Relaxed point defects in Ti3WC4 (P63/mmc)

Each is one defect in a periodic cell, named by the atoms that it adds and removes. Nearby atoms may have rearranged, and its site needn't be the most stable one. Unless it was free, the lattice is the bulk crystal's, which may come from another functional.

Cu in place of one Ti atom (C112CuTi83W28), relaxed in r2SCAN:
224
Lattice="-7.5622 -2.6196 0 6.0498 -5.2393 0 0 0 40.954" pbc="T T T"
C -3.024 -5.24 -0.002
C -0.001 -5.24 0.002
C 3.024 -5.239 -0.002
C -4.538 -2.618 0.002
C -1.512 -2.62 -0.003
C 1.513 -2.619 -0.002
C 0.001 0 0.002
Ti 3.025 -3.493 1.249
Ti -1.512 -6.111 1.252
Ti 1.513 -6.114 1.252
Ti -6.051 -3.493 1.252
Ti -3.024 -3.491 1.255
Ti -0.002 -3.493 1.255
Ti -1.511 -0.874 1.255
C 0 -6.986 2.525
C -4.535 -4.368 2.515
C -1.515 -4.363 2.516
C 1.513 -4.363 2.515
C 4.534 -4.367 2.515
C -0.001 -1.75 2.516
C -3.021 -1.746 2.516
Ti -3.028 -5.237 3.769
Ti -0.002 -5.243 3.775
Ti 3.029 -5.238 3.769
Ti -7.558 -2.62 3.775
Ti -4.539 -2.616 3.775
Ti -1.512 -2.62 3.778
Ti 1.512 -2.624 3.769
C -1.548 -6.092 5.009
C 1.548 -6.092 5.009
C -6.049 -3.534 5.009
C -3.036 -3.48 5.046
C -0.005 -3.509 5.046
C 3.025 -3.493 5.041
C -1.496 -0.87 5.046
Cu 0 -6.986 6.068
Ti -1.496 -4.39 6.294
Ti 1.504 -4.395 6.29
Ti 4.567 -4.359 6.29
Ti -4.558 -4.344 6.29
Ti -3.053 -1.748 6.294
Ti 0.013 -1.721 6.294
C -1.505 -7.855 7.591
C -3.017 -5.245 7.574
C -0.001 -5.247 7.591
C 3.016 -5.243 7.574
C -4.544 -2.615 7.591
C -1.512 -2.62 7.581
C 1.513 -2.61 7.574
W -1.508 -6.117 8.836
W 1.506 -6.114 8.836
W -6.048 -3.487 8.836
W -3.016 -3.501 8.841
W 0.003 -3.481 8.841
W 3.025 -3.493 8.835
W -1.524 -0.876 8.841
C -3.023 -5.24 10.245
C 0 -5.24 10.244
C 3.023 -5.241 10.245
C -7.562 -2.619 10.244
C -4.538 -2.62 10.244
C -1.512 -2.62 10.249
C 1.512 -2.617 10.245
W -1.511 -6.114 11.644
W 1.51 -6.113 11.644
W -6.049 -3.491 11.644
W -3.025 -3.494 11.646
W 0.001 -3.492 11.646
W 3.025 -3.493 11.642
W -1.514 -0.872 11.646
C -3.025 -5.24 12.912
C 0 -5.238 12.913
C 3.024 -5.239 12.912
C -4.536 -2.62 12.913
C -1.512 -2.62 12.913
C 1.513 -2.619 12.912
C -0.001 -0.001 12.913
Ti 0 -6.986 14.196
Ti -4.538 -4.366 14.196
Ti -1.512 -4.366 14.196
Ti 1.513 -4.366 14.196
Ti 4.537 -4.366 14.196
Ti -3.025 -1.747 14.196
Ti 0 -1.746 14.196
C -1.513 -6.112 15.441
C 1.513 -6.112 15.441
C -6.05 -3.493 15.441
C -3.025 -3.493 15.441
C 0 -3.493 15.441
C 3.025 -3.493 15.44
C -1.512 -0.873 15.441
Ti -3.025 -5.239 16.715
Ti 0 -5.239 16.715
Ti 3.025 -5.239 16.715
Ti -4.537 -2.62 16.715
Ti -1.512 -2.62 16.715
Ti 1.512 -2.62 16.715
Ti 0 0 16.715
C 0 -6.986 17.96
C -4.537 -4.366 17.96
C -1.512 -4.366 17.96
C 1.513 -4.366 17.96
C 4.537 -4.366 17.96
C -3.025 -1.746 17.96
C 0 -1.746 17.96
Ti -1.512 -6.113 19.225
Ti 1.512 -6.112 19.225
Ti -6.05 -3.493 19.225
Ti -3.025 -3.493 19.225
Ti 0 -3.493 19.225
Ti 3.025 -3.493 19.225
Ti -1.512 -0.873 19.225
C -3.025 -5.239 20.479
C 0 -5.239 20.479
C 3.025 -5.239 20.479
C -4.537 -2.62 20.479
C -1.512 -2.62 20.479
C 1.512 -2.62 20.479
C 0 0 20.479
Ti 0 -6.986 21.732
Ti -4.537 -4.366 21.732
Ti -1.512 -4.366 21.732
Ti 1.512 -4.366 21.732
Ti 4.537 -4.366 21.732
Ti -3.025 -1.746 21.732
Ti 0 -1.746 21.732
C -1.512 -6.113 22.997
C 1.512 -6.112 22.997
C -6.05 -3.493 22.997
C -3.025 -3.493 22.997
C 0 -3.493 22.997
C 3.025 -3.493 22.997
C -1.512 -0.873 22.997
Ti -3.025 -5.239 24.241
Ti 0 -5.239 24.241
Ti 3.025 -5.239 24.241
Ti -4.537 -2.62 24.241
Ti -1.512 -2.62 24.241
Ti 1.512 -2.62 24.241
Ti 0 0 24.241
C 0 -6.986 25.517
C -4.537 -4.366 25.517
C -1.512 -4.366 25.517
C 1.512 -4.366 25.517
C 4.537 -4.366 25.517
C -3.025 -1.746 25.517
C 0 -1.746 25.517
Ti -1.512 -6.112 26.76
Ti 1.512 -6.112 26.76
Ti -6.05 -3.493 26.76
Ti -3.025 -3.493 26.76
Ti 0 -3.493 26.76
Ti 3.025 -3.493 26.76
Ti -1.512 -0.873 26.76
C -3.025 -5.239 28.044
C 0 -5.239 28.044
C 3.025 -5.239 28.044
C -4.537 -2.62 28.044
C -1.512 -2.62 28.044
C 1.512 -2.62 28.044
C 0 0 28.044
W 0 -6.986 29.313
W -4.537 -4.366 29.313
W -1.512 -4.366 29.313
W 1.512 -4.366 29.313
W 4.537 -4.366 29.313
W -3.025 -1.746 29.313
W 0 -1.746 29.313
C -3.025 -5.239 30.715
C 0 -5.239 30.715
C 3.025 -5.239 30.715
C -4.537 -2.62 30.715
C -1.512 -2.62 30.715
C 1.512 -2.62 30.715
C 0 0 30.715
W 0 -6.986 32.117
W -4.537 -4.366 32.117
W -1.512 -4.366 32.117
W 1.512 -4.366 32.117
W 4.537 -4.366 32.117
W -3.025 -1.746 32.117
W 0 -1.746 32.117
C -3.025 -5.239 33.385
C 0 -5.239 33.385
C 3.025 -5.239 33.385
C -4.537 -2.62 33.385
C -1.512 -2.62 33.385
C 1.512 -2.62 33.385
C 0 0 33.385
Ti -1.512 -6.113 34.667
Ti 1.512 -6.112 34.667
Ti -6.05 -3.493 34.667
Ti -3.025 -3.493 34.667
Ti 0 -3.493 34.667
Ti 3.025 -3.493 34.667
Ti -1.512 -0.873 34.667
C 0 -6.986 35.913
C -4.537 -4.366 35.913
C -1.512 -4.366 35.913
C 1.513 -4.366 35.913
C 4.537 -4.366 35.913
C -3.025 -1.746 35.913
C 0 -1.746 35.913
Ti -3.025 -5.239 37.185
Ti 0 -5.239 37.185
Ti 3.025 -5.239 37.185
Ti -4.537 -2.62 37.185
Ti -1.512 -2.62 37.184
Ti 1.513 -2.62 37.185
Ti 0 0 37.185
C -1.512 -6.113 38.434
C 1.512 -6.113 38.434
C -6.05 -3.492 38.434
C -3.025 -3.493 38.434
C 0 -3.493 38.434
C 3.025 -3.493 38.434
C -1.512 -0.873 38.434
Ti 0 -6.986 39.695
Ti -4.538 -4.366 39.695
Ti -1.513 -4.365 39.696
Ti 1.513 -4.367 39.695
Ti 4.538 -4.366 39.695
Ti -3.024 -1.746 39.696
Ti 0 -1.747 39.696

Cu in place of one W atom (C112CuTi84W27), relaxed in r2SCAN:
224
Lattice="-7.5622 -2.6196 0 6.0498 -5.2393 0 0 0 40.954" pbc="T T T"
C -3.024 -5.24 0.009
C 0 -5.239 0.009
C 3.024 -5.239 0.008
C -7.561 -2.619 0.009
C -4.536 -2.62 0.008
C -1.512 -2.619 0.008
C 1.513 -2.62 0.008
Ti -1.512 -6.112 1.262
Ti 1.513 -6.111 1.262
Ti -6.05 -3.493 1.262
Ti -3.026 -3.493 1.262
Ti 0.001 -3.493 1.262
Ti 3.025 -3.493 1.262
Ti -1.511 -0.874 1.262
C -0.001 -6.985 2.534
C -4.537 -4.366 2.527
C -1.512 -4.367 2.534
C 1.513 -4.366 2.527
C 4.539 -4.365 2.534
C -3.024 -1.746 2.527
C 0 -1.746 2.527
Ti -1.514 -7.855 3.773
Ti -3.02 -5.239 3.773
Ti -0.002 -5.243 3.773
Ti 3.027 -5.239 3.768
Ti -4.537 -2.618 3.768
Ti -1.513 -2.621 3.768
Ti 1.513 -2.619 3.76
C -1.512 -6.112 5.072
C 1.515 -6.108 5.051
C -6.051 -3.492 5.051
C -3.029 -3.493 5.051
C 0.001 -3.495 5.052
C 3.027 -3.491 5.052
C -1.509 -0.877 5.051
Ti -0.003 -6.982 6.315
Ti -4.546 -4.356 6.262
Ti -1.513 -4.371 6.315
Ti 1.526 -4.362 6.262
Ti 4.543 -4.364 6.315
Ti -0.003 -1.759 6.262
Ti -3.024 -1.746 6.273
C -3.062 -5.214 7.593
C 0.041 -5.218 7.593
C 3.033 -5.237 7.58
C -4.542 -2.614 7.58
C -1.513 -2.627 7.58
C 1.513 -2.619 7.575
C -0.002 -0.045 7.593
Cu -1.512 -6.113 8.662
W 1.521 -6.094 8.835
W -6.06 -3.508 8.844
W -3.043 -3.495 8.834
W 0.021 -3.494 8.844
W 3.018 -3.475 8.844
W -1.499 -0.888 8.834
C 3.043 -5.229 10.227
C -4.553 -2.61 10.227
C -1.511 -2.638 10.227
C -3.112 -5.188 10.308
C 0.089 -5.187 10.308
C 1.514 -2.619 10.259
C 0.002 -0.101 10.308
W -1.511 -6.112 11.522
W 1.525 -6.101 11.643
W -6.057 -3.501 11.645
W -3.039 -3.487 11.643
W 0.013 -3.495 11.645
W 3.023 -3.48 11.645
W -1.508 -0.888 11.643
C -1.515 -7.851 12.882
C -3.016 -5.239 12.882
C -0.002 -5.245 12.882
C 3.032 -5.238 12.913
C -4.539 -2.614 12.913
C -1.513 -2.624 12.913
C 1.514 -2.619 12.919
Ti -0.001 -6.982 14.17
Ti -4.537 -4.364 14.189
Ti -1.512 -4.368 14.17
Ti 1.515 -4.364 14.189
Ti 4.542 -4.364 14.169
Ti -3.023 -1.745 14.187
Ti 0.002 -1.747 14.189
C -1.511 -6.111 15.423
C 1.512 -6.11 15.43
C -6.047 -3.491 15.428
C -3.023 -3.494 15.43
C 0 -3.492 15.428
C 3.027 -3.493 15.428
C -1.509 -0.871 15.43
Ti -1.511 -7.857 16.698
Ti -3.022 -5.239 16.698
Ti 0.001 -5.239 16.698
Ti 3.027 -5.238 16.702
Ti -4.536 -2.618 16.702
Ti -1.511 -2.619 16.702
Ti 1.514 -2.619 16.707
C 0.002 -6.984 17.949
C -1.511 -4.365 17.949
C 4.539 -4.365 17.949
C -4.536 -4.365 17.95
C 1.514 -4.364 17.95
C -3.023 -1.745 17.95
C 0.002 -1.746 17.95
Ti -1.511 -6.111 19.213
Ti 1.514 -6.111 19.215
Ti -6.048 -3.491 19.215
Ti -3.023 -3.492 19.215
Ti 0.001 -3.492 19.215
Ti 3.027 -3.492 19.215
Ti -1.511 -0.872 19.215
C -3.023 -5.238 20.47
C 0.002 -5.238 20.47
C 3.027 -5.238 20.47
C -7.561 -2.619 20.47
C -4.536 -2.618 20.47
C -1.511 -2.619 20.47
C 1.514 -2.619 20.471
Ti 0.002 -6.984 21.725
Ti -4.536 -4.365 21.725
Ti -1.511 -4.365 21.725
Ti 1.514 -4.365 21.725
Ti 4.539 -4.365 21.725
Ti -3.023 -1.745 21.725
Ti 0.002 -1.745 21.725
C -1.511 -6.111 22.991
C 1.514 -6.112 22.991
C -6.048 -3.492 22.991
C -3.023 -3.492 22.991
C 0.001 -3.492 22.991
C 3.027 -3.492 22.991
C -1.511 -0.872 22.991
Ti -3.023 -5.238 24.238
Ti 0.002 -5.238 24.238
Ti 3.027 -5.238 24.238
Ti -7.561 -2.619 24.238
Ti -4.536 -2.619 24.238
Ti -1.511 -2.619 24.238
Ti 1.514 -2.619 24.238
C 0.002 -6.985 25.514
C -4.536 -4.365 25.514
C -1.511 -4.365 25.514
C 1.514 -4.365 25.514
C 4.539 -4.365 25.514
C -3.023 -1.746 25.514
C 0.002 -1.745 25.514
Ti -1.511 -6.112 26.759
Ti 1.514 -6.112 26.759
Ti -6.048 -3.492 26.759
Ti -3.023 -3.492 26.759
Ti 0.001 -3.492 26.759
Ti 3.026 -3.492 26.759
Ti -1.511 -0.872 26.759
C -3.024 -5.239 28.044
C 0.001 -5.239 28.044
C 3.026 -5.239 28.044
C -7.561 -2.619 28.044
C -4.536 -2.619 28.044
C -1.511 -2.619 28.044
C 1.514 -2.619 28.044
W 0.001 -6.985 29.314
W -4.536 -4.365 29.314
W -1.511 -4.365 29.314
W 1.514 -4.365 29.314
W 4.539 -4.365 29.314
W -3.024 -1.746 29.313
W 0.001 -1.746 29.313
C -3.024 -5.239 30.716
C 0.001 -5.239 30.716
C 3.026 -5.239 30.716
C -7.561 -2.619 30.716
C -4.536 -2.619 30.716
C -1.511 -2.619 30.716
C 1.514 -2.619 30.716
W 0.001 -6.985 32.119
W -4.536 -4.366 32.119
W -1.511 -4.366 32.119
W 1.514 -4.366 32.119
W 4.539 -4.366 32.119
W -3.024 -1.746 32.119
W 0.001 -1.746 32.119
C -3.024 -5.239 33.389
C 0.001 -5.239 33.389
C 3.026 -5.239 33.389
C -7.561 -2.619 33.389
C -4.536 -2.619 33.389
C -1.511 -2.619 33.389
C 1.513 -2.619 33.389
Ti -1.512 -6.112 34.676
Ti 1.513 -6.112 34.675
Ti -6.049 -3.493 34.675
Ti -3.024 -3.493 34.675
Ti 0.001 -3.493 34.675
Ti 3.026 -3.493 34.675
Ti -1.512 -0.873 34.675
C 0.001 -6.986 35.92
C -4.537 -4.366 35.919
C -1.512 -4.366 35.92
C 1.513 -4.366 35.92
C 4.538 -4.366 35.92
C -3.024 -1.746 35.92
C 0.001 -1.746 35.919
Ti -3.024 -5.239 37.197
Ti 0.001 -5.239 37.197
Ti 3.025 -5.239 37.197
Ti -4.537 -2.62 37.197
Ti -1.512 -2.619 37.197
Ti 1.513 -2.619 37.196
Ti 0 0 37.197
C -1.512 -6.112 38.441
C 1.513 -6.112 38.442
C -6.049 -3.492 38.442
C -3.024 -3.493 38.442
C 0 -3.493 38.442
C 3.026 -3.493 38.442
C -1.512 -0.873 38.442
Ti 0.001 -6.985 39.709
Ti -4.537 -4.366 39.709
Ti -1.512 -4.366 39.709
Ti 1.514 -4.366 39.709
Ti 4.538 -4.366 39.709
Ti -3.024 -1.746 39.709
Ti 0 -1.747 39.709

Cu in place of one C atom (C111CuTi84W28), relaxed in r2SCAN:
224
Lattice="-7.5622 -2.6196 0 6.0498 -5.2393 0 0 0 40.954" pbc="T T T"
C 0.001 -5.258 -0.002
C -3.008 -5.248 0.003
C 3.041 -5.229 -0.002
C -4.553 -2.629 0.003
C -1.513 -2.601 0.003
C 1.497 -2.611 -0.002
Cu 0 0 0
Ti 1.462 -6.112 1.259
Ti -3.024 -3.493 1.267
Ti 3.051 -3.537 1.259
Ti 0.026 -3.449 1.259
Ti -1.515 -5.957 1.394
Ti -5.914 -3.568 1.394
Ti -1.645 -0.953 1.395
C -0.001 -6.988 2.54
C 1.513 -4.366 2.546
C 4.541 -4.366 2.54
C -0.001 -1.743 2.54
C -4.525 -4.367 2.555
C -1.517 -4.355 2.555
C -3.031 -1.756 2.555
Ti -3.018 -5.242 3.837
Ti 0.017 -5.227 3.815
Ti 3.007 -5.231 3.815
Ti -4.542 -2.623 3.837
Ti -1.513 -2.613 3.837
Ti 1.515 -2.639 3.815
Ti 0.001 0 3.789
C -1.513 -6.111 5.078
C 1.511 -6.114 5.068
C -6.047 -3.492 5.078
C -3.024 -3.492 5.071
C 0.001 -3.49 5.068
C 3.028 -3.494 5.068
C -1.512 -0.875 5.078
Ti -0.003 -6.987 6.317
Ti -4.54 -4.365 6.327
Ti -1.511 -4.369 6.327
Ti 1.513 -4.366 6.329
Ti 4.542 -4.368 6.317
Ti -3.022 -1.744 6.327
Ti 0.001 -1.742 6.317
C -3.023 -5.238 7.599
C 0.001 -5.239 7.597
C 3.026 -5.239 7.597
C -7.561 -2.619 7.597
C -4.536 -2.62 7.599
C -1.512 -2.619 7.599
C 1.513 -2.619 7.597
W -1.512 -6.112 8.863
W 1.514 -6.113 8.863
W -6.049 -3.492 8.863
W -3.024 -3.492 8.868
W 0 -3.493 8.863
W 3.026 -3.492 8.863
W -1.512 -0.873 8.863
C -3.024 -5.238 10.262
C 0.001 -5.238 10.261
C 3.026 -5.239 10.261
C -7.561 -2.619 10.261
C -4.536 -2.619 10.262
C -1.512 -2.619 10.262
C 1.514 -2.619 10.261
W -1.511 -6.112 11.663
W 1.513 -6.112 11.663
W -6.049 -3.492 11.663
W -3.024 -3.492 11.665
W 0.001 -3.492 11.663
W 3.026 -3.493 11.663
W -1.511 -0.872 11.663
C -3.023 -5.239 12.929
C 0.001 -5.238 12.929
C 3.026 -5.239 12.929
C -7.561 -2.619 12.929
C -4.536 -2.619 12.929
C -1.511 -2.619 12.929
C 1.514 -2.619 12.929
Ti 0.002 -6.985 14.21
Ti -4.536 -4.365 14.211
Ti -1.511 -4.365 14.211
Ti 1.514 -4.365 14.211
Ti 4.539 -4.365 14.21
Ti -3.023 -1.746 14.211
Ti 0.001 -1.746 14.21
C -1.511 -6.112 15.451
C 1.514 -6.111 15.451
C -6.048 -3.492 15.451
C -3.023 -3.492 15.451
C 0.002 -3.492 15.451
C 3.026 -3.492 15.451
C -1.511 -0.872 15.451
Ti -3.023 -5.238 16.724
Ti 0.002 -5.238 16.723
Ti 3.026 -5.238 16.723
Ti -7.561 -2.619 16.723
Ti -4.536 -2.619 16.724
Ti -1.511 -2.619 16.724
Ti 1.514 -2.619 16.723
C 0.002 -6.985 17.965
C -4.536 -4.365 17.965
C -1.511 -4.365 17.965
C 1.514 -4.365 17.965
C 4.539 -4.365 17.965
C -3.023 -1.746 17.965
C 0.001 -1.746 17.965
Ti -1.511 -6.111 19.227
Ti 1.514 -6.111 19.227
Ti -6.048 -3.492 19.227
Ti -3.023 -3.492 19.227
Ti 0.002 -3.492 19.227
Ti 3.026 -3.492 19.227
Ti -1.511 -0.872 19.227
C -3.023 -5.238 20.477
C 0.002 -5.238 20.477
C 3.026 -5.238 20.477
C -7.561 -2.619 20.477
C -4.536 -2.619 20.477
C -1.511 -2.618 20.477
C 1.514 -2.619 20.477
Ti 0.002 -6.985 21.728
Ti -4.536 -4.365 21.728
Ti -1.511 -4.365 21.728
Ti 1.514 -4.365 21.728
Ti 4.539 -4.365 21.728
Ti -3.023 -1.745 21.728
Ti 0.002 -1.745 21.728
C -1.511 -6.111 22.99
C 1.514 -6.111 22.99
C -6.048 -3.492 22.99
C -3.023 -3.492 22.99
C 0.002 -3.492 22.99
C 3.026 -3.492 22.99
C -1.511 -0.872 22.99
Ti -3.023 -5.238 24.231
Ti 0.002 -5.238 24.231
Ti 3.027 -5.238 24.231
Ti -7.561 -2.619 24.231
Ti -4.536 -2.619 24.231
Ti -1.511 -2.619 24.231
Ti 1.514 -2.619 24.231
C 0.002 -6.985 25.504
C -4.535 -4.365 25.504
C -1.511 -4.365 25.504
C 1.514 -4.365 25.504
C 4.539 -4.365 25.504
C -3.023 -1.746 25.504
C 0.002 -1.746 25.504
Ti -1.511 -6.112 26.744
Ti 1.514 -6.112 26.744
Ti -6.048 -3.492 26.744
Ti -3.023 -3.492 26.744
Ti 0.002 -3.492 26.744
Ti 3.027 -3.492 26.744
Ti -1.511 -0.872 26.744
C -3.024 -5.238 28.026
C 0.001 -5.239 28.025
C 3.027 -5.239 28.025
C -7.561 -2.619 28.026
C -4.536 -2.619 28.026
C -1.511 -2.619 28.026
C 1.514 -2.619 28.025
W 0.001 -6.985 29.292
W -4.536 -4.365 29.292
W -1.511 -4.366 29.292
W 1.514 -4.365 29.29
W 4.539 -4.365 29.292
W -3.023 -1.746 29.292
W 0.001 -1.746 29.292
C -3.024 -5.238 30.693
C 0.002 -5.239 30.693
C 3.026 -5.238 30.693
C -7.561 -2.619 30.694
C -4.536 -2.619 30.693
C -1.511 -2.619 30.693
C 1.514 -2.619 30.693
W 0.001 -6.985 32.092
W -4.536 -4.366 32.092
W -1.511 -4.365 32.092
W 1.514 -4.365 32.087
W 4.538 -4.365 32.092
W -3.024 -1.745 32.092
W 0.001 -1.746 32.092
C -3.024 -5.238 33.358
C 0.002 -5.239 33.356
C 3.026 -5.238 33.356
C -7.561 -2.619 33.358
C -4.536 -2.619 33.358
C -1.511 -2.619 33.358
C 1.513 -2.62 33.356
Ti -1.511 -6.116 34.637
Ti 1.511 -6.115 34.628
Ti -6.052 -3.49 34.637
Ti -3.024 -3.492 34.626
Ti 0 -3.489 34.628
Ti 3.029 -3.493 34.628
Ti -1.508 -0.871 34.637
C 0.001 -6.983 35.877
C -4.539 -4.364 35.886
C -1.512 -4.368 35.886
C 1.513 -4.366 35.884
C 4.537 -4.366 35.877
C -3.022 -1.744 35.886
C 0.002 -1.747 35.877
Ti -3.026 -5.219 37.14
Ti 0.002 -5.245 37.118
Ti 3.031 -5.235 37.118
Ti -4.518 -2.627 37.14
Ti -1.528 -2.631 37.14
Ti 1.507 -2.617 37.118
Ti -7.562 -2.619 37.166
C -1.51 -6.115 38.415
C 1.52 -6.102 38.4
C -6.052 -3.492 38.415
C -3.024 -3.492 38.409
C 0.006 -3.504 38.4
C 3.013 -3.491 38.4
C -1.51 -0.87 38.415
Ti 0.133 -6.905 39.56
Ti 4.402 -4.291 39.56
Ti 0.004 -1.901 39.56
Ti -1.537 -4.41 39.696
Ti 1.513 -4.366 39.687
Ti -4.562 -4.322 39.696
Ti -2.974 -1.746 39.696
